Relaxed crystal structures

GaV2O6 (Cm), relaxed in r2SCAN+U:
{"group": "Cm", "cell": {"a": 9.725, "b": 3.319, "c": 6.968, "beta": 95.01}, "sites": [["Ga", "2a", 0, 0, 0], ["V", "2a", 0.2427, 0, 0.6736], ["V", "2a", 0.7269, 0, 0.294], ["O", "2a", 0.091, 0, 0.765], ["O", "2a", 0.1722, 0, 0.3825], ["O", "2a", 0.3675, 0, 0.8583], ["O", "2a", 0.5891, 0, 0.0893], ["O", "2a", 0.7855, 0, 0.5844], ["O", "2a", 0.8737, 0, 0.1889]]}
